Relaxed structures: amorphous SiO2/HfO2 with an oxide layer of 75% Th and 25% Ta

Each slab has the added oxide between SiO2 below and HfO2 above. Learned potentials melted, quenched and relaxed it. DFT then relaxed only its middle, for up to 12 steps.

A slab (Hf24O113Si24Ta2Th6), relaxed in r2SCAN:
169
Lattice="10.5 0 0 0 10.5 0 0 0 30" pbc="T T F"
O 6.88 1.986 5.408
O 9.453 3.037 5.397
O 0.9 5.006 5.501
O 8.8 5.603 5.622
O 7.811 8.13 5.643
O 8.746 0.333 5.781
O 3.539 5.602 5.799
O 6.226 5.941 5.901
Si 8.409 1.913 5.984
Si 9.922 4.499 6.018
O 1.839 7.519 6.012
O 4.389 0.881 6.06
O 4.967 3.49 6.107
Si 7.684 6.596 6.244
Si 5.539 1.998 6.331
Si 2.026 5.938 6.265
O 10.185 8.838 6.33
O 2.057 10.131 6.312
Si 4.941 5.082 6.417
Si 8.664 9.329 6.391
Si 1.22 8.806 6.754
Si 3.386 0.126 7.102
O 8.416 2.32 7.555
O 10.035 4.465 7.646
O 3.985 9.291 7.787
O 5.978 1.661 7.876
O 1.813 5.718 7.866
O 7.998 6.759 7.859
O 8.048 9.364 7.911
O 4.933 5.23 8.021
O 3.024 1.074 8.345
O 1.68 3.224 8.444
O 1.264 8.725 8.376
Si 0.859 4.606 8.56
O 5.887 7.891 8.57
Si 7.259 2.281 8.67
Si 7.469 8.053 8.711
Si 4.512 8.521 9.089
Si 2.792 2.414 9.254
O 6.756 3.715 9.288
Si 5.276 4.375 9.337
O 4.213 3.167 9.436
O 3.489 7.262 9.377
O 7.921 1.387 9.847
O 10.271 10.408 9.832
Si 0.876 9.21 9.891
O 0.516 4.695 10.141
O 7.873 8.017 10.253
O 4.742 9.392 10.414
O 5.048 5.456 10.569
O 2.245 9.695 10.643
Si 9.117 0.693 10.732
Si 3.657 6.337 10.678
O 2.152 2.571 10.776
O 0.437 7.997 10.88
Si 1.461 3.988 11.283
O 2.689 5.175 11.309
Si 3.528 9.165 11.469
O 8.409 10.108 11.694
O 9.806 1.716 11.756
O 3.611 7.512 11.848
Si 7.901 8.569 11.798
Si 0.174 7.899 12.514
O 9.057 7.748 12.608
O 6.542 8.526 12.613
O 0.841 3.842 12.745
O 3.735 10.008 12.778
O 0.992 6.647 13.186
O 0.684 9.164 13.408
O 4.494 1.873 13.617
Th 3.928 5.528 13.713
O 1.911 1.272 13.814
Si 3.388 0.68 13.862
Th 10.264 1.608 13.933
O 8.884 5.196 13.9
O 6.037 6.201 13.868
O 7.499 3.037 14.255
Hf 0.35 5.079 14.436
O 6.811 0.244 14.495
Ta 6.081 1.898 14.716
O 3.703 7.43 14.755
Th 5.967 8.494 14.802
Ta 7.324 5.085 14.862
O 2.401 4.73 14.979
O 5.287 4.148 15.1
O 3.699 10.343 15.208
Th 1.637 8.342 15.418
O 10.287 3.351 15.481
O 0.044 6.612 15.693
O 10.198 0.149 15.754
O 7.625 6.987 15.754
O 5.387 1.741 16.439
O 7.788 4.488 16.57
O 5.638 9.205 16.845
Th 3.838 3.703 16.897
Si 9.385 0.185 17.165
O 2.783 1.734 17.177
Hf 9.124 7.267 17.194
O 2.793 8.98 17.184
Hf 4.088 0.068 17.312
O 8.527 1.601 17.324
O 8.424 9.371 17.311
Hf 9.375 3.594 17.465
O 0.366 8.247 17.531
O 2.775 5.387 17.704
O 9.625 5.555 18.194
O 0.708 3.443 18.323
O 0.037 0.324 18.408
O 5.492 3.421 18.529
O 5.439 7.33 18.602
O 5.574 0.329 18.698
Hf 6.602 8.943 18.803
Hf 1.649 8.889 18.937
Hf 1.69 1.784 18.981
Hf 6.862 1.858 19.016
O 8.168 7.463 19.077
O 2.784 0.058 19.154
O 8.31 3.459 19.257
Hf 1.919 5.143 19.448
O 2.964 3.215 19.55
O 2.596 7.358 19.646
O 7.951 0.208 19.714
Th 8.659 5.57 20.287
Hf 4.577 7.09 20.309
Hf 9.774 0.167 20.442
Hf 4.787 3.776 20.393
O 0.42 9.079 20.609
O 0.551 1.678 20.696
O 3.481 5.329 20.654
O 0.36 5.437 20.702
O 5.826 8.697 20.716
O 6.019 2.183 20.788
O 6.029 5.431 20.751
O 4.535 0.159 22.464
O 9.784 0.156 22.461
O 4.534 3.656 22.465
O 9.783 3.651 22.456
O 4.534 7.156 22.464
O 9.781 7.155 22.457
O 1.814 0.155 22.655
O 7.064 0.161 22.659
O 1.814 3.658 22.652
O 7.062 3.659 22.658
O 1.813 7.156 22.656
O 7.063 7.159 22.664
Hf 0.699 1.905 22.938
Hf 5.948 1.909 22.948
Hf 0.701 5.404 22.939
Hf 5.951 5.408 22.949
Hf 0.701 8.906 22.94
Hf 5.952 8.91 22.947
Hf 3.287 0.156 24.047
Hf 8.538 0.158 24.047
Hf 3.284 3.656 24.047
Hf 8.539 3.656 24.045
Hf 3.287 7.155 24.048
Hf 8.541 7.156 24.048
O 4.584 1.906 24.424
O 9.836 1.907 24.417
O 4.585 5.407 24.423
O 9.837 5.404 24.413
O 4.585 8.905 24.42
O 9.837 8.901 24.416
O 2.142 1.908 24.463
O 7.393 1.909 24.472
O 2.142 5.406 24.469
O 7.395 5.407 24.474
O 2.142 8.907 24.47
O 7.395 8.912 24.474

A slab (Hf24O113Si24Ta2Th6), relaxed in r2SCAN:
169
Lattice="10.5 0 0 0 10.5 0 0 0 30" pbc="T T F"
O 8.882 0.385 5.185
O 0.942 1.291 5.278
O 3.593 0.827 5.412
O 0.524 9.231 5.407
O 6.196 0.616 5.497
O 0.556 6.672 5.639
Si 10.387 0.167 5.765
O 2.601 3.229 5.92
Si 7.65 1.052 6.03
Si 2.325 1.642 6.021
O 7.774 2.646 5.978
O 9.667 4.363 6.136
O 2.803 8.039 6.144
O 5.389 7.23 6.327
Si 1.197 8.036 6.26
Si 4.857 0.524 6.395
O 7.023 5.058 6.401
O 4.294 5.002 6.731
Si 0.125 5.529 6.705
Si 8.195 3.984 6.757
Si 5.708 5.776 6.988
Si 4.173 8.086 7.004
Si 2.924 4.26 7.135
O 4.696 9.592 7.097
O 10.269 0.291 7.375
O 1.544 5.079 7.365
O 7.701 0.554 7.582
O 2.305 1.253 7.624
O 4.858 1.587 7.653
O 9.619 6.216 7.799
O 0.794 8.129 7.857
O 8.791 8.791 8.279
Si 8.999 10.402 8.285
O 8.339 3.732 8.353
Si 3.509 1.893 8.531
O 3.242 3.494 8.54
O 3.883 7.493 8.498
Si 9.894 7.629 8.536
O 5.988 5.991 8.576
O 9.144 0.351 9.806
Si 8.755 3.667 9.921
O 3.408 1.213 9.957
O 10.365 3.515 10.075
Si 3.713 7.598 10.063
O 10.269 7.846 10.123
O 4.97 8.537 10.483
O 2.319 8.107 10.575
O 1.135 10.327 10.632
O 8.014 2.441 10.734
O 8.296 4.994 10.669
O 3.912 6.126 10.798
Th 6.47 6.123 10.803
O 6.701 0.172 10.913
Si 0.879 8.73 10.929
Si 8.177 0.856 10.987
Si 2.265 0.914 11.068
O 7.339 8.12 11.297
Si 0.735 3.667 11.439
O 1.636 5.012 11.389
Si 6.185 9.202 11.366
O 1.608 2.299 11.559
Si 3.019 5.507 12.105
O 3.181 0.348 12.243
O 8.919 0.389 12.376
O 0.616 8.564 12.518
O 10.296 3.746 12.755
O 3.65 4.211 12.812
O 5.461 9.367 12.823
O 5.707 6.171 12.889
O 2.844 6.738 13.162
Si 4.2 10.272 13.334
Si 8.972 0.649 13.97
O 4.851 1.113 13.982
O 3.221 9.185 14.044
Ta 1.463 8.046 14.148
O 7.976 1.917 14.246
Hf 9.588 3.367 14.514
O 10.309 1.299 14.616
Th 4.981 7.099 14.648
Th 3.691 3.006 14.72
O 0.536 6.539 14.72
O 8.443 9.95 14.947
O 7.003 7.813 14.963
O 8.386 4.685 15.235
O 5.862 3.344 15.346
O 0.984 9.356 15.364
O 5.026 9.571 15.594
O 2.534 1.028 15.693
O 3.271 4.871 15.711
Th 6.34 0.947 15.835
O 0.595 3.518 15.89
O 2.782 7.568 15.876
Si 7.964 8.647 15.897
Hf 3.117 9.594 16.25
Th 1.447 5.67 16.532
Hf 7.051 4.326 16.623
O 9.023 7.672 16.585
O 5.765 5.971 16.796
Th 0.723 1.231 16.877
O 4.592 1.902 16.895
O 7.948 2.332 17.094
O 7.232 9.524 17.141
O 1.866 9.964 17.897
O 8.629 4.953 18.037
O 4.303 9.563 18.047
O 3.073 6.183 18.299
O 9.735 0.264 18.39
Hf 8.671 6.952 18.422
O 2.526 2.583 18.493
O 5.828 4.057 18.473
O 6.215 0.975 18.739
Hf 4.617 2.414 18.731
Hf 5.117 5.975 18.724
O 0.529 5.744 18.791
O 6.721 7.412 18.803
Hf 8.203 1.446 18.857
Hf 6.072 9.334 18.949
O 10.009 8.173 19.055
O 10.41 2.592 19.159
Hf 2.862 9.524 19.595
Hf 9.647 4.367 19.796
O 4.406 7.927 19.852
O 3.81 0.912 20.021
O 3.846 4.621 19.99
Ta 2.132 5.979 19.97
O 7.927 9.948 20.029
Hf 1.691 2.331 20.232
O 8.017 2.923 20.151
O 1.786 7.821 20.235
Hf 10.048 9.667 20.184
O 1.267 0.32 20.338
O 8.496 6.103 20.358
O 1.181 4.359 20.68
O 5.601 2.639 21.234
O 5.731 6.097 21.165
O 5.723 9.652 21.154
O 9.198 0.802 21.712
O 9.217 8.293 21.715
O 3.142 2.631 21.841
O 9.154 4.271 21.815
O 3.217 6.187 21.839
Hf 4.708 0.881 21.886
Hf 4.707 4.388 21.853
Hf 4.749 7.874 21.876
O 3.333 9.594 21.865
Hf 7.617 2.654 22.127
Hf 7.616 6.158 22.127
Hf 7.616 9.655 22.13
O 6.728 4.406 22.745
O 6.726 0.905 22.752
O 0.702 2.645 22.784
O 0.701 6.151 22.786
O 6.726 7.905 22.754
O 0.7 9.649 22.795
Hf 10.138 0.903 23.5
Hf 10.14 4.404 23.487
Hf 10.138 7.904 23.496
O 3.779 0.901 23.673
Hf 2.452 2.65 23.72
O 3.781 4.405 23.672
Hf 2.453 6.152 23.722
O 3.783 7.904 23.683
Hf 2.453 9.649 23.726
O 8.924 2.653 23.846
O 8.922 6.147 23.842
O 8.922 9.649 23.853
O 1.413 0.904 24.569
O 1.413 4.399 24.56
O 1.412 7.898 24.567

A slab (Hf24O113Si24Ta2Th6), relaxed in r2SCAN:
169
Lattice="10.5 0 0 0 10.5 0 0 0 30" pbc="T T F"
O 8.595 2.858 5.318
O 0.786 3.398 5.494
O 10.207 0.818 5.583
O 5.875 2.416 5.64
O 2.65 5.409 5.657
O 3.262 2.797 5.793
Si 10.053 2.413 5.921
O 3.583 8.041 5.867
O 1.741 9.798 5.859
O 4.184 0.282 6.079
Si 7.246 3.088 6.22
Si 2.167 3.931 6.198
Si 4.482 1.883 6.324
O 9.866 8.601 6.277
O 5.073 6.066 6.431
Si 0.245 10.005 6.393
O 7.181 4.684 6.502
Si 3.532 6.531 6.471
O 7.477 7.368 6.468
Si 3.209 9.513 6.454
Si 6.567 6.095 7.005
Si 8.673 8.107 7.301
O 10.048 2.59 7.531
O 7.49 2.323 7.629
O 2.063 4.099 7.832
O 4.572 2.184 7.913
O 2.935 6.519 7.991
O 0.291 10.341 7.983
O 3.147 9.309 8.056
O 8.343 9.506 8.095
Si 8.811 2.454 8.551
O 6.499 6.269 8.626
O 8.938 7.068 8.57
Si 2.335 5.307 8.903
Si 9.527 10.202 8.993
O 8.968 1.137 9.452
Si 4.548 1.812 9.524
O 8.906 3.694 9.544
Si 7.733 6.714 9.6
O 5.163 8.861 9.556
Si 3.63 9.371 9.55
O 0.966 5.581 9.721
O 3.697 0.457 9.915
O 6.08 1.72 10.092
O 3.495 5.484 10.056
O 10.081 9.461 10.288
O 3.855 2.966 10.455
O 7.313 7.985 10.491
O 2.862 8.229 10.465
O 7.976 5.668 10.77
Si 5.835 8.371 10.917
Si 8.679 4.259 11.031
Si 3.32 6.745 11.07
Si 0.613 5.885 11.294
O 10.322 7.24 11.495
Si 6.66 1.944 11.606
O 4.852 7.099 11.632
O 10.129 4.625 11.745
O 7.551 3.346 11.77
Si 10.288 8.849 11.783
O 2.091 6.179 12.031
Si 3.885 3.148 12.086
O 7.551 0.803 12.196
O 5.754 9.31 12.181
O 5.258 2.21 12.519
O 2.387 2.685 12.57
O 1.075 9.457 12.562
O 8.991 9.088 12.688
O 4.305 4.457 12.926
Hf 5.256 8.078 13.707
O 0.016 1.96 14.02
Si 1.499 2.625 13.955
Th 8.281 10.482 14.14
O 3.446 7.984 14.277
Th 5.937 3.716 14.534
O 6.068 6.478 14.477
O 7.788 2.262 14.575
O 7.994 4.797 14.555
O 1.24 4.086 14.652
Th 1.8 9.715 14.669
O 5.878 9.713 14.694
O 2.429 1.61 14.864
O 0.993 7.489 14.863
O 8.314 8.077 15.334
O 10.169 9.818 15.284
Th 2.568 5.892 15.387
Th 9.399 3.373 15.641
O 5.45 1.696 15.811
O 3.915 3.86 15.779
Ta 7.634 6.367 15.762
Si 5.332 0.037 15.986
O 3.736 10.407 16.22
O 9.381 5.877 16.317
Hf 10.211 7.892 16.287
Hf 3.447 2.103 16.6
O 6.481 4.908 16.67
O 4.197 6.57 16.898
O 6.409 10.189 17.117
O 8.267 2.127 17.161
O 1.244 6.231 17.15
O 1.161 9.137 17.156
O 1.665 2.593 17.363
O 7.19 7.136 17.554
Ta 5.514 5.998 18.032
Hf 6.796 1.353 18.184
O 4.644 1.513 18.411
O 9.776 7.839 18.484
O 9.838 4.241 18.687
O 4.65 4.476 18.721
O 0.028 0.841 19.022
Hf 0.515 6.066 18.995
Hf 0.817 2.774 19.123
Hf 0.803 9.372 19.061
O 5.371 7.603 19.224
O 7.584 10.322 19.393
O 1.769 4.644 19.625
O 7.151 5.631 19.711
O 1.762 7.528 19.716
O 2.618 9.902 19.66
O 7.617 2.435 19.824
Th 7.818 7.821 19.752
Hf 3.881 0.908 20.234
O 2.405 2.291 20.206
Hf 8.505 4.273 20.27
Hf 3.685 7.997 20.318
Hf 8.984 0.858 20.372
Hf 3.592 4.187 20.364
O 9.664 6.052 20.654
O 9.861 9.517 20.747
O 9.975 2.681 20.841
O 4.818 2.624 20.893
O 4.197 6.077 20.892
O 4.798 9.644 20.875
O 3.422 0.844 22.46
O 8.673 0.85 22.454
O 3.419 4.348 22.457
O 8.668 4.35 22.455
O 3.421 7.848 22.46
O 8.671 7.842 22.457
O 5.95 0.844 22.647
O 5.946 4.344 22.648
O 5.948 7.845 22.648
O 0.698 0.843 22.656
O 0.696 4.344 22.66
O 0.698 7.838 22.659
Hf 4.832 2.594 22.939
Hf 10.084 2.594 22.942
Hf 4.832 6.094 22.937
Hf 10.082 6.091 22.947
Hf 4.832 9.595 22.942
Hf 10.085 9.591 22.941
Hf 2.169 0.842 24.045
Hf 7.419 0.844 24.037
Hf 2.17 4.342 24.046
Hf 7.416 4.343 24.039
Hf 2.17 7.841 24.047
Hf 7.417 7.843 24.04
O 3.463 2.593 24.411
O 8.71 2.596 24.41
O 3.466 6.094 24.414
O 8.711 6.093 24.419
O 3.463 9.596 24.417
O 8.711 9.597 24.408
O 1.021 2.592 24.472
O 6.269 2.594 24.465
O 1.023 6.091 24.478
O 6.27 6.095 24.463
O 1.021 9.59 24.47
O 6.271 9.595 24.465

A slab (Hf24O113Si24Ta2Th6), relaxed in r2SCAN:
169
Lattice="10.5 0 0 0 10.5 0 0 0 30" pbc="T T F"
O 2.804 2.815 5.384
O 8.186 3.61 5.365
O 5.684 2.677 5.531
O 4.209 0.537 5.595
O 9.304 6.249 5.622
O 7.726 0.898 5.749
O 0.268 4.088 5.705
O 0.856 7.983 5.806
Si 4.201 2.12 5.957
Si 7.235 2.443 6.04
Si 9.264 4.665 6.038
O 8.827 8.846 6.048
O 6.186 9.282 6.027
O 3.549 8.567 6.115
Si 1.425 3.113 6.276
Si 9.853 7.605 6.358
Si 4.667 9.713 6.416
Si 7.643 9.903 6.441
O 0.707 1.694 6.669
Si 2.077 8.446 6.79
O 1.689 9.894 7.395
O 4.124 2.274 7.563
O 8.797 4.752 7.593
O 7.365 2.613 7.662
O 1.978 3.761 7.661
Si 0.971 0.713 7.952
O 2.145 7.383 8.023
O 10.065 7.369 7.984
O 4.688 10.034 8.004
O 7.71 10.076 8.051
Si 2.926 2.761 8.53
Si 7.881 3.848 8.58
O 10.11 0.345 8.715
O 5.285 7.394 8.731
O 6.556 4.806 8.942
O 1.993 1.491 8.96
Si 0.854 7.152 8.987
Si 4.823 8.927 9.246
Si 8.713 10.269 9.304
Si 5.907 6.147 9.624
O 8.801 3.626 9.893
O 0.974 5.816 9.883
O 0.813 8.435 9.943
O 3.473 3.254 9.952
O 8.648 8.857 10.113
O 3.511 8.995 10.155
O 6.067 9.302 10.271
O 8.337 0.862 10.438
O 7.122 6.785 10.493
O 4.679 5.78 10.631
Si 7.303 8.349 10.868
O 4.729 1.261 11.306
Si 3.728 2.501 11.411
Si 9.155 3.742 11.456
Si 1.057 5.831 11.498
Th 1.787 9.544 11.484
Si 9.04 0.905 11.941
O 9.807 2.389 12.045
O 10.319 4.823 11.953
Si 4.123 5.23 12.029
O 2.468 5.225 12.066
O 10.287 10.405 12.083
O 2.34 2.149 12.171
O 7.759 4.002 12.236
O 0.884 7.241 12.239
O 4.504 3.687 12.262
O 7.14 8.633 12.423
Th 5.789 10.441 12.746
O 7.762 0.938 12.909
O 3.55 9.753 12.99
O 4.763 6.127 13.249
Si 7.595 4.292 13.816
O 7.505 5.946 13.879
Th 1.305 3.176 14.033
Si 5.913 5.903 14.364
Th 10.413 7.312 14.409
O 6.045 4.183 14.527
O 1.718 8.712 14.489
O 9.168 9.071 14.486
O 4.673 1.089 14.579
O 8.632 3.563 14.731
Ta 3.042 9.978 14.873
O 1.883 1.044 14.952
O 0.815 5.301 15.004
O 3.128 3.656 15.102
O 4.818 9.116 15.34
O 8.449 0.927 15.588
Hf 4.726 2.646 15.691
O 5.81 6.652 15.735
Si 8.809 9.889 15.807
O 0.233 2.943 16.135
O 7.531 9.072 16.472
Hf 8.353 2.631 16.583
O 10.324 7.189 16.643
Ta 5.803 8.348 16.795
O 2.66 9.864 16.805
O 10.104 9.861 16.822
O 6.376 2.361 16.963
Th 1.188 1.293 17.29
O 3.734 1.916 17.309
Th 0.68 5.093 17.354
O 8.832 4.504 17.482
O 4.127 7.496 17.561
O 5.247 9.79 18.027
O 9.26 1.668 18.136
Hf 10.268 8.436 18.347
O 6.525 7.136 18.362
O 1.362 3.261 18.525
Hf 3.159 8.985 18.535
O 3.078 5.124 18.61
Hf 4.948 1.22 18.718
O 1.621 7.533 18.717
O 6.016 4.593 18.754
Hf 7.944 5.722 18.786
O 1.115 10.068 18.93
Hf 4.673 6.159 19.05
O 9.706 6.579 19.068
O 8.746 9.362 19.29
O 3.509 0.09 19.727
Hf 8.548 0.727 19.694
O 6.763 1.71 19.855
O 4.421 2.592 20.12
Hf 2.595 3.701 20.147
O 3.72 7.712 20.217
Hf 6.23 3.66 20.508
O 7.835 4.843 20.515
Hf 1.778 7.016 20.719
Hf 1.442 0.146 20.842
O 1.865 1.971 20.757
O 1.346 5.123 20.841
O 9.97 1.171 20.908
O 4.599 5.047 20.901
O 0.64 8.609 21.041
O 3.012 3.347 22.516
O 8.263 3.355 22.519
O 3.018 6.853 22.515
O 8.266 6.852 22.521
O 3.016 10.359 22.519
O 8.267 10.352 22.52
O 0.291 3.353 22.715
O 5.541 3.35 22.713
O 0.294 6.851 22.709
O 5.544 6.853 22.716
O 0.293 10.352 22.717
O 5.545 10.353 22.71
Hf 4.426 1.601 23.003
Hf 9.679 1.602 23.003
Hf 4.43 5.101 22.999
Hf 9.677 5.102 23.004
Hf 4.431 8.603 23.001
Hf 9.679 8.601 23.004
Hf 1.764 3.351 24.103
Hf 7.012 3.351 24.103
Hf 1.765 6.85 24.098
Hf 7.016 6.851 24.106
Hf 1.765 10.352 24.105
Hf 7.014 10.352 24.103
O 0.616 1.603 24.531
O 3.058 1.603 24.479
O 5.865 1.601 24.529
O 8.306 1.604 24.474
O 0.618 5.104 24.529
O 3.059 5.101 24.469
O 5.867 5.102 24.528
O 8.309 5.104 24.479
O 0.618 8.599 24.529
O 3.059 8.604 24.471
O 5.868 8.605 24.531
O 8.309 8.602 24.477

A slab (Hf24O113Si24Ta2Th6), relaxed in r2SCAN:
169
Lattice="10.5 0 0 0 10.5 0 0 0 30" pbc="T T F"
O 7.322 1.73 5.357
O 6.641 9.567 5.436
O 9.236 10.458 5.465
O 7.495 7.1 5.623
O 0.609 8.67 5.582
O 7.77 4.581 5.675
O 1.306 0.767 5.825
Si 7.697 0.242 5.909
O 10.034 6.24 5.888
O 4.83 7.526 6.024
O 2.22 6.694 6.082
Si 0.179 10.134 6.12
Si 6.352 8.117 6.168
O 3.028 2.708 6.295
Si 7.357 3.101 6.263
Si 8.454 5.959 6.265
O 4.219 4.967 6.385
Si 0.727 7.261 6.382
Si 3.73 6.478 6.649
O 5.844 3.1 6.88
Si 1.938 1.7 6.997
Si 4.263 3.494 7.051
O 8.655 2.882 7.192
O 7.672 0.173 7.543
O 0.671 2.4 7.798
O 6.643 8.289 7.751
O 0.143 10.117 7.75
O 8.443 6.073 7.898
O 0.541 7.594 7.983
O 2.887 0.908 8.084
O 3.634 6.554 8.246
Si 9.725 2.888 8.379
O 3.903 3.24 8.644
Si 7.491 9.409 8.552
Si 0.024 8.908 8.831
O 10.012 4.357 9.014
O 8.913 8.762 9.031
Si 3.5 1.781 9.318
Si 8.903 5.449 9.342
O 4.706 0.815 9.712
O 9.077 2.132 9.65
Si 3.251 6.611 9.807
O 6.857 9.95 9.913
O 7.719 4.525 9.987
O 1.793 5.934 10.075
O 0.804 9.379 10.108
O 3.134 8.155 10.351
Si 6.063 0.688 10.532
O 6.673 2.169 10.521
O 9.695 6.33 10.498
Si 8.037 3.013 10.589
O 2.601 1.923 10.686
O 4.35 5.864 10.74
Si 0.665 6.222 11.211
Si 1.89 8.819 11.153
O 1.076 7.642 11.936
O 2.342 10.088 12.009
O 5.805 0.275 12.065
Si 2.371 1.211 12.147
O 8.617 3.118 12.06
Si 4.708 5.949 12.32
O 0.921 5.147 12.434
O 5.486 4.613 12.812
O 5.431 7.305 12.784
O 1.206 1.822 13.051
O 3.683 1.424 13.165
O 3.309 6.073 13.242
Si 5.217 0.874 13.408
Si 1.874 5.501 13.752
O 9.261 5.782 13.828
Th 9.822 3.14 13.865
O 5.94 2.114 14.141
O 5.352 10.232 14.534
O 8.982 1.146 14.577
O 2.029 4.132 14.585
Ta 6.206 4.091 14.557
Th 4.844 7.94 14.816
O 2.795 8.811 14.776
O 7.935 3.838 14.94
O 1.182 6.456 14.87
Ta 9.542 6.888 15.21
O 5.929 5.847 15.275
O 10.453 8.685 15.273
Th 2.465 2.033 15.475
O 7.909 7.654 15.667
Si 1.507 8.948 15.74
O 0.303 2.463 15.907
O 1.323 0.062 16.076
O 5.402 3.547 16.217
Hf 9.782 0.673 16.265
O 3.687 6.241 16.448
Th 6.306 0.913 16.464
O 3.909 1.049 16.846
O 9.844 5.857 16.786
O 5.662 8.998 16.881
O 8.183 10.006 16.901
Th 1.657 5.501 17.108
O 1.878 8.184 17.145
O 8.278 1.95 17.195
O 2.651 3.399 17.325
Hf 5.297 5.434 17.258
Hf 7.52 8.321 17.62
O 7.108 6.211 17.767
O 10.383 0.737 18.542
Th 3.571 9.234 18.464
O 5.442 0.855 18.643
O 10.192 4.028 18.744
O 4.966 4.091 18.733
O 4.698 7.23 18.727
Hf 3.743 2.352 18.771
O 9.289 7.542 18.834
Hf 8.697 5.549 18.935
Hf 9.027 2.247 19.018
O 7.674 3.775 19.336
O 1.454 6.015 19.327
O 2.681 0.709 19.397
O 6.907 8.977 19.504
O 1.77 8.917 19.834
O 2.538 3.313 20.029
Hf 0.837 0.33 20.245
O 7.901 1.182 20.211
Hf 0.293 7.602 20.224
Hf 6.207 0.342 20.39
Hf 0.89 4.169 20.391
Hf 6.023 4.177 20.442
O 7.243 5.991 20.375
Hf 5.805 7.417 20.391
O 5.08 2.275 20.76
O 10.39 2.279 20.763
O 9.923 5.754 20.839
O 4.725 9.249 20.799
O 4.755 5.712 20.944
O 10.018 9.366 20.896
O 0.734 0.521 22.511
O 5.983 0.521 22.501
O 0.733 4.019 22.508
O 5.981 4.024 22.501
O 0.734 7.524 22.506
O 5.982 7.52 22.499
O 3.455 0.524 22.693
O 8.708 0.522 22.701
O 3.452 4.022 22.692
O 8.707 4.023 22.7
O 3.456 7.522 22.7
O 8.705 7.525 22.695
Hf 4.572 2.274 22.98
Hf 9.823 2.273 22.992
Hf 4.569 5.771 22.982
Hf 9.819 5.775 22.986
Hf 4.572 9.274 22.98
Hf 9.824 9.272 22.991
Hf 1.99 0.521 24.092
Hf 7.236 0.52 24.087
Hf 1.985 4.02 24.09
Hf 7.233 4.022 24.087
Hf 1.985 7.522 24.091
Hf 7.232 7.521 24.085
O 0.691 2.273 24.468
O 3.135 2.272 24.509
O 5.939 2.275 24.454
O 8.38 2.272 24.513
O 0.688 5.776 24.459
O 3.13 5.768 24.511
O 5.935 5.772 24.457
O 8.378 5.774 24.51
O 0.694 9.271 24.466
O 3.136 9.275 24.51
O 5.94 9.273 24.455
O 8.382 9.27 24.514
